Relaxed structures from a DFT study of the etch step CHF3(g) → CF2 (near the surface, with no covalent bond to it) + F (on 1 Ga) + H (on 1 N) (CHF3 breaking its C-F bond) on bare GaN(10-10)

They can include metastable forms, forms that only their symmetry keeps from distorting, and reference structures, such as a clean host or a free molecule. Many lattices were held, and may come from another functional. Learned potentials proposed many of the starting structures, and made any amorphous part.

A slab (1 C, 3 F, 48 Ga, 1 H and 48 N atoms), relaxed in r2SCAN+rVV10 with the first 48 atoms held:
101
Lattice="10.8451 0 0 -4.9375 9.0948 0 0 0 25" pbc="T T F"
N 8.517 0.959 6
N 0.464 2.475 6
N 3.256 3.991 6
N 6.048 5.507 6
N -2.005 7.022 6
N 0.787 8.538 6
Ga 1.319 0.9 6.248
Ga 4.111 2.416 6.248
Ga 6.903 3.932 6.249
Ga -1.15 5.448 6.248
Ga 1.642 6.963 6.248
Ga 4.434 8.479 6.248
Ga 6.825 0.746 6.797
Ga -1.228 2.262 6.797
Ga 1.564 3.777 6.797
Ga 4.356 5.293 6.797
Ga -3.697 6.809 6.797
Ga -0.904 8.325 6.797
N 3.105 0.939 6.881
N 5.897 2.455 6.882
N -2.155 3.97 6.882
N 0.637 5.486 6.881
N 3.429 7.002 6.881
N -4.624 8.518 6.881
N 7.118 0.207 8.729
N -0.935 1.723 8.729
N 1.857 3.238 8.729
N 4.649 4.754 8.729
N -3.404 6.27 8.729
N -0.612 7.786 8.729
Ga -0.011 0.02 8.779
Ga 2.781 1.536 8.779
Ga 5.574 3.052 8.779
Ga -2.48 4.567 8.779
Ga 0.313 6.083 8.779
Ga 3.105 7.599 8.779
N 1.699 0.199 9.649
Ga 8.215 1.515 9.622
N 4.491 1.715 9.649
Ga 0.163 3.03 9.622
N 7.283 3.232 9.65
Ga 2.955 4.546 9.622
N -0.77 4.747 9.649
Ga 5.747 6.062 9.622
N 2.023 6.262 9.649
Ga -2.306 7.577 9.622
N 4.815 7.778 9.649
Ga 0.486 9.093 9.622
Ga 1.395 0.753 11.511
N 8.514 0.955 11.481
Ga 4.186 2.273 11.513
N 0.463 2.471 11.481
Ga 6.977 3.789 11.511
N 3.256 3.99 11.481
Ga -1.076 5.305 11.508
N 6.049 5.507 11.484
Ga 1.715 6.824 11.511
N -2.006 7.02 11.482
Ga 4.51 8.333 11.512
N 0.78 8.537 11.484
Ga 9.596 2.292 12.347
Ga 1.545 3.809 12.349
Ga 6.802 0.779 12.353
N 3.088 0.967 12.407
N 5.881 2.483 12.411
N -2.171 3.998 12.408
Ga 4.337 5.329 12.353
N 0.618 5.512 12.408
Ga -3.712 6.843 12.364
N 3.408 7.029 12.411
Ga -0.931 8.356 12.365
N 6.202 8.544 12.406
N 9.913 1.698 14.243
N 1.866 3.218 14.245
N 7.124 0.182 14.251
Ga 2.789 1.502 14.342
Ga 5.584 3.021 14.348
Ga 8.372 4.54 14.33
N 4.659 4.732 14.251
Ga 0.325 6.056 14.329
N -3.389 6.253 14.259
Ga 3.114 7.568 14.349
N -0.613 7.759 14.258
Ga -4.932 9.087 14.339
Ga 5.334 0.143 14.888
Ga 8.126 1.663 14.885
Ga 0.081 3.166 14.875
Ga 2.871 4.695 14.885
Ga 5.665 6.212 14.888
Ga -2.391 7.725 14.955
N 4.481 1.721 15.149
N 4.807 7.787 15.147
N 1.683 0.22 15.152
N 7.278 3.243 15.156
N -0.775 4.747 15.157
N 2.008 6.268 15.158
H -1.052 5.432 17.123
F -2.052 7.195 17.142
C -1.446 6.149 17.856
F -2.394 5.646 18.636
F -0.512 6.716 18.609

A slab (1 C, 3 F, 48 Ga, 1 H and 48 N atoms), relaxed in r2SCAN+rVV10 with the first 48 atoms held:
101
Lattice="10.8451 0 0 -4.9375 9.0948 0 0 0 25" pbc="T T F"
N 8.517 0.959 6
N 0.464 2.475 6
N 3.256 3.991 6
N 6.048 5.507 6
N -2.005 7.022 6
N 0.787 8.538 6
Ga 1.319 0.9 6.248
Ga 4.111 2.416 6.248
Ga 6.903 3.932 6.249
Ga -1.15 5.448 6.248
Ga 1.642 6.963 6.248
Ga 4.434 8.479 6.248
Ga 6.825 0.746 6.797
Ga -1.228 2.262 6.797
Ga 1.564 3.777 6.797
Ga 4.356 5.293 6.797
Ga -3.697 6.809 6.797
Ga -0.904 8.325 6.797
N 3.105 0.939 6.881
N 5.897 2.455 6.882
N -2.155 3.97 6.882
N 0.637 5.486 6.881
N 3.429 7.002 6.881
N -4.624 8.518 6.881
N 7.118 0.207 8.729
N -0.935 1.723 8.729
N 1.857 3.238 8.729
N 4.649 4.754 8.729
N -3.404 6.27 8.729
N -0.612 7.786 8.729
Ga -0.011 0.02 8.779
Ga 2.781 1.536 8.779
Ga 5.574 3.052 8.779
Ga -2.48 4.567 8.779
Ga 0.313 6.083 8.779
Ga 3.105 7.599 8.779
N 1.699 0.199 9.649
Ga 8.215 1.515 9.622
N 4.491 1.715 9.649
Ga 0.163 3.03 9.622
N 7.283 3.232 9.65
Ga 2.955 4.546 9.622
N -0.77 4.747 9.649
Ga 5.747 6.062 9.622
N 2.023 6.262 9.649
Ga -2.306 7.577 9.622
N 4.815 7.778 9.649
Ga 0.486 9.093 9.622
Ga 1.396 0.749 11.51
N 8.51 0.953 11.481
Ga 4.189 2.271 11.512
N 0.462 2.472 11.482
Ga 6.975 3.793 11.51
N 3.26 3.992 11.481
Ga -1.08 5.316 11.501
N 6.056 5.512 11.484
Ga 1.712 6.827 11.51
N -2.007 7.022 11.477
Ga 4.509 8.33 11.511
N 0.774 8.534 11.485
Ga 9.594 2.286 12.34
Ga 1.552 3.805 12.34
Ga 6.796 0.773 12.355
N 3.087 0.97 12.398
N 5.885 2.485 12.412
N -2.16 4 12.418
Ga 4.346 5.331 12.353
N 0.61 5.502 12.418
Ga -3.702 6.852 12.386
N 3.404 7.026 12.411
Ga -0.944 8.352 12.385
N 6.199 8.545 12.399
N 9.904 1.683 14.24
N 1.879 3.215 14.24
N -3.39 6.269 14.248
N -0.631 7.767 14.247
N 7.12 0.179 14.254
Ga 2.792 1.469 14.335
Ga 8.31 4.552 14.296
N 4.66 4.731 14.252
Ga 0.342 6.113 14.297
Ga -4.913 9.06 14.336
Ga 5.578 3.017 14.35
Ga 3.116 7.568 14.35
Ga 5.323 0.131 14.893
Ga 8.118 1.654 14.888
Ga 0.129 3.074 14.868
Ga 2.878 4.697 14.885
Ga 5.677 6.21 14.892
N 1.678 0.222 15.149
N 4.481 1.718 15.144
N -0.759 4.712 15.118
N 4.804 7.78 15.144
N 7.279 3.24 15.158
N 2.004 6.263 15.158
Ga -2.372 7.686 15.173
H -0.883 4.932 16.123
F -1.958 6.936 16.782
C -1.1 5.253 18.147
F -2.229 5.141 18.786
F -0.395 6.112 18.825

A slab (1 C, 3 F, 48 Ga, 1 H and 48 N atoms), relaxed in r2SCAN+rVV10 with the first 48 atoms held:
101
Lattice="10.8451 0 0 -4.9375 9.0948 0 0 0 25" pbc="T T F"
N 8.517 0.959 6
N 0.464 2.475 6
N 3.256 3.991 6
N 6.048 5.507 6
N -2.005 7.022 6
N 0.787 8.538 6
Ga 1.319 0.9 6.248
Ga 4.111 2.416 6.248
Ga 6.903 3.932 6.249
Ga -1.15 5.448 6.248
Ga 1.642 6.963 6.248
Ga 4.434 8.479 6.248
Ga 6.825 0.746 6.797
Ga -1.228 2.262 6.797
Ga 1.564 3.777 6.797
Ga 4.356 5.293 6.797
Ga -3.697 6.809 6.797
Ga -0.904 8.325 6.797
N 3.105 0.939 6.881
N 5.897 2.455 6.882
N -2.155 3.97 6.882
N 0.637 5.486 6.881
N 3.429 7.002 6.881
N -4.624 8.518 6.881
N 7.118 0.207 8.729
N -0.935 1.723 8.729
N 1.857 3.238 8.729
N 4.649 4.754 8.729
N -3.404 6.27 8.729
N -0.612 7.786 8.729
Ga -0.011 0.02 8.779
Ga 2.781 1.536 8.779
Ga 5.574 3.052 8.779
Ga -2.48 4.567 8.779
Ga 0.313 6.083 8.779
Ga 3.105 7.599 8.779
N 1.699 0.199 9.649
Ga 8.215 1.515 9.622
N 4.491 1.715 9.649
Ga 0.163 3.03 9.622
N 7.283 3.232 9.65
Ga 2.955 4.546 9.622
N -0.77 4.747 9.649
Ga 5.747 6.062 9.622
N 2.023 6.262 9.649
Ga -2.306 7.577 9.622
N 4.815 7.778 9.649
Ga 0.486 9.093 9.622
Ga 1.399 0.754 11.512
N 8.516 0.955 11.48
Ga 4.188 2.275 11.515
N 0.468 2.473 11.48
Ga 6.975 3.788 11.507
N 3.258 3.992 11.485
Ga -1.07 5.309 11.506
N 6.048 5.505 11.48
Ga 1.718 6.822 11.514
N -2.004 7.021 11.48
Ga 4.513 8.332 11.511
N 0.785 8.537 11.484
Ga -1.242 2.289 12.344
Ga 6.806 0.779 12.353
N 3.092 0.967 12.411
N 5.884 2.485 12.416
Ga 1.547 3.812 12.353
N -2.168 3.993 12.393
Ga 4.342 5.329 12.361
N 0.619 5.513 12.415
Ga -3.715 6.842 12.355
N 3.412 7.029 12.411
Ga -0.926 8.357 12.36
N -4.64 8.545 12.405
N -0.924 1.702 14.242
N -3.392 6.248 14.237
N 7.129 0.186 14.251
Ga 2.795 1.505 14.347
N 1.869 3.218 14.251
Ga -2.465 4.539 14.293
N 4.667 4.735 14.26
Ga 3.123 7.57 14.347
N -0.605 7.761 14.258
Ga -4.932 9.085 14.34
Ga 5.591 3.026 14.355
Ga 0.324 6.054 14.352
Ga 5.339 0.145 14.887
Ga 8.136 1.664 14.88
Ga 0.081 3.178 14.88
Ga 2.877 4.697 14.888
Ga 5.674 6.214 14.912
Ga -2.393 7.722 14.911
N 1.691 0.212 15.152
N 4.488 1.724 15.156
N 7.292 3.25 15.162
N -0.789 4.749 15.159
N 2.016 6.27 15.154
N 4.809 7.792 15.153
H -2.536 4.756 17.006
F 6.55 5.731 17.25
F -2.372 6.762 17.226
C -2.977 5.586 17.562
F -2.887 5.449 18.873

A slab (1 C, 3 F, 48 Ga, 1 H and 48 N atoms), relaxed in r2SCAN+rVV10 with the first 48 atoms held:
101
Lattice="10.8451 0 0 -4.9375 9.0948 0 0 0 25" pbc="T T F"
N 8.517 0.959 6
N 0.464 2.475 6
N 3.256 3.991 6
N 6.048 5.507 6
N -2.005 7.022 6
N 0.787 8.538 6
Ga 1.319 0.9 6.248
Ga 4.111 2.416 6.248
Ga 6.903 3.932 6.249
Ga -1.15 5.448 6.248
Ga 1.642 6.963 6.248
Ga 4.434 8.479 6.248
Ga 6.825 0.746 6.797
Ga -1.228 2.262 6.797
Ga 1.564 3.777 6.797
Ga 4.356 5.293 6.797
Ga -3.697 6.809 6.797
Ga -0.904 8.325 6.797
N 3.105 0.939 6.881
N 5.897 2.455 6.882
N -2.155 3.97 6.882
N 0.637 5.486 6.881
N 3.429 7.002 6.881
N -4.624 8.518 6.881
N 7.118 0.207 8.729
N -0.935 1.723 8.729
N 1.857 3.238 8.729
N 4.649 4.754 8.729
N -3.404 6.27 8.729
N -0.612 7.786 8.729
Ga -0.011 0.02 8.779
Ga 2.781 1.536 8.779
Ga 5.574 3.052 8.779
Ga -2.48 4.567 8.779
Ga 0.313 6.083 8.779
Ga 3.105 7.599 8.779
N 1.699 0.199 9.649
Ga 8.215 1.515 9.622
N 4.491 1.715 9.649
Ga 0.163 3.03 9.622
N 7.283 3.232 9.65
Ga 2.955 4.546 9.622
N -0.77 4.747 9.649
Ga 5.747 6.062 9.622
N 2.023 6.262 9.649
Ga -2.306 7.577 9.622
N 4.815 7.778 9.649
Ga 0.486 9.093 9.622
Ga 1.389 0.756 11.506
N 8.518 0.959 11.483
Ga 4.187 2.28 11.506
N 0.463 2.473 11.48
Ga 6.978 3.788 11.514
N 3.254 3.991 11.481
Ga -1.075 5.299 11.511
N 6.044 5.504 11.484
Ga 1.719 6.821 11.512
N -2.008 7.017 11.48
Ga 4.512 8.335 11.513
N 0.789 8.538 11.481
Ga -0.922 8.35 12.345
Ga 6.807 0.783 12.352
N 3.092 0.96 12.391
Ga -1.245 2.296 12.358
N 5.876 2.483 12.417
Ga 1.542 3.814 12.356
N 8.67 3.996 12.412
Ga 4.333 5.326 12.362
N 0.617 5.517 12.406
Ga 7.126 6.841 12.352
N 3.413 7.031 12.41
N -4.639 8.548 12.416
N 7.127 0.189 14.25
N 1.867 3.218 14.235
N -0.606 7.765 14.243
Ga 2.794 1.507 14.288
N -0.923 1.706 14.258
Ga -2.466 4.542 14.348
N 4.651 4.731 14.26
Ga 0.325 6.054 14.343
N 7.446 6.25 14.252
Ga 3.111 7.568 14.345
Ga 5.579 3.023 14.355
Ga -4.937 9.093 14.354
Ga 5.339 0.146 14.877
Ga 8.133 1.669 14.887
Ga 0.087 3.183 14.906
Ga 2.864 4.691 14.915
Ga 5.657 6.212 14.888
Ga -2.393 7.729 14.881
N 1.703 0.221 15.158
N 4.467 1.716 15.161
N 7.272 3.241 15.156
N -0.779 4.76 15.153
N 2.009 6.277 15.154
N 4.805 7.79 15.154
H 2.798 1.765 16.97
F 2.907 3.776 17.181
F 1.014 2.69 17.252
C 2.339 2.58 17.533
F 2.466 2.454 18.843

A slab (1 C, 3 F, 48 Ga, 1 H and 48 N atoms), relaxed in r2SCAN+rVV10 with the first 48 atoms held:
101
Lattice="10.8451 0 0 -4.9375 9.0948 0 0 0 25" pbc="T T F"
N 8.517 0.959 6
N 0.464 2.475 6
N 3.256 3.991 6
N 6.048 5.507 6
N -2.005 7.022 6
N 0.787 8.538 6
Ga 1.319 0.9 6.248
Ga 4.111 2.416 6.248
Ga 6.903 3.932 6.249
Ga -1.15 5.448 6.248
Ga 1.642 6.963 6.248
Ga 4.434 8.479 6.248
Ga 6.825 0.746 6.797
Ga -1.228 2.262 6.797
Ga 1.564 3.777 6.797
Ga 4.356 5.293 6.797
Ga -3.697 6.809 6.797
Ga -0.904 8.325 6.797
N 3.105 0.939 6.881
N 5.897 2.455 6.882
N -2.155 3.97 6.882
N 0.637 5.486 6.881
N 3.429 7.002 6.881
N -4.624 8.518 6.881
N 7.118 0.207 8.729
N -0.935 1.723 8.729
N 1.857 3.238 8.729
N 4.649 4.754 8.729
N -3.404 6.27 8.729
N -0.612 7.786 8.729
Ga -0.011 0.02 8.779
Ga 2.781 1.536 8.779
Ga 5.574 3.052 8.779
Ga -2.48 4.567 8.779
Ga 0.313 6.083 8.779
Ga 3.105 7.599 8.779
N 1.699 0.199 9.649
Ga 8.215 1.515 9.622
N 4.491 1.715 9.649
Ga 0.163 3.03 9.622
N 7.283 3.232 9.65
Ga 2.955 4.546 9.622
N -0.77 4.747 9.649
Ga 5.747 6.062 9.622
N 2.023 6.262 9.649
Ga -2.306 7.577 9.622
N 4.815 7.778 9.649
Ga 0.486 9.093 9.622
Ga 1.397 0.757 11.509
N 8.517 0.958 11.481
Ga 4.186 2.275 11.514
N 0.465 2.474 11.481
Ga 6.98 3.789 11.512
N 3.256 3.991 11.483
Ga -1.072 5.305 11.511
N 6.048 5.505 11.479
Ga 1.72 6.824 11.514
N -2.003 7.022 11.48
Ga 4.511 8.335 11.509
N 0.788 8.539 11.483
Ga -1.248 2.298 12.349
Ga 6.807 0.782 12.353
N 3.088 0.967 12.414
N 5.88 2.484 12.412
Ga 1.545 3.813 12.353
N -2.172 4 12.409
Ga 4.34 5.329 12.355
N 0.622 5.517 12.411
Ga -3.714 6.84 12.352
N 3.415 7.032 12.414
Ga -0.924 8.359 12.354
N -4.639 8.545 12.402
N -0.924 1.704 14.245
N -3.396 6.256 14.237
N 7.131 0.188 14.252
Ga 5.584 3.023 14.349
N 1.867 3.218 14.251
Ga -2.47 4.55 14.344
N 4.66 4.733 14.253
Ga 0.331 6.059 14.347
N -0.599 7.766 14.251
Ga -4.934 9.089 14.323
Ga 2.788 1.505 14.351
Ga 3.128 7.577 14.351
Ga 5.342 0.151 14.886
Ga 8.134 1.671 14.882
Ga 0.076 3.186 14.881
Ga 2.872 4.698 14.886
Ga 5.667 6.206 14.897
Ga -2.383 7.724 14.894
N 1.683 0.207 15.165
N 4.481 1.723 15.157
N 7.277 3.244 15.151
N -0.777 4.761 15.15
N 2.021 6.276 15.156
N 4.818 7.797 15.167
H 6.507 7.957 17.245
F 6.37 5.939 17.271
F -2.565 6.984 17.282
C 6.985 7.081 17.692
F 6.974 7.086 19.012
